Relaxed surfaces of SnC2O6 (R-3)

Miller indices refer to the conventional cell with roughly a = 4.7 Å, c = 15.6 Å. A slab's termination, or an adsorbate's site, needn't be the most stable one. Unless it was free, the lattice is the bulk crystal's, which may come from another functional.

A (0001) slab (6 C, 18 O and 3 Sn atoms), relaxed in r2SCAN+rVV10:
27
Lattice="4.7427 0 0 -2.3713 4.1073 0 0 0 26.9867" pbc="T T F"
C 0 0 7.149
O -0.574 1.146 7.132
O 1.666 3.037 7.132
O -1.092 4.032 7.132
Sn 0 2.738 8.298
O 2.946 0.223 9.467
O 1.091 1.445 9.467
C 2.371 1.369 9.453
O 3.077 2.44 9.467
O -0.705 1.667 12.326
C 0 2.738 12.341
O 1.28 2.664 12.326
O -0.576 3.884 12.326
Sn 2.371 1.369 13.493
C 0 0 14.646
O 3.462 0.075 14.661
O 0.705 1.072 14.661
O 2.947 2.961 14.661
O 1.666 0.298 17.52
O 3.652 1.293 17.52
C 2.371 1.369 17.534
O 1.797 2.516 17.52
Sn 0 0 18.689
C 0 2.738 19.838
O 0.574 1.592 19.854
O -1.28 2.814 19.854
O 0.705 3.809 19.854
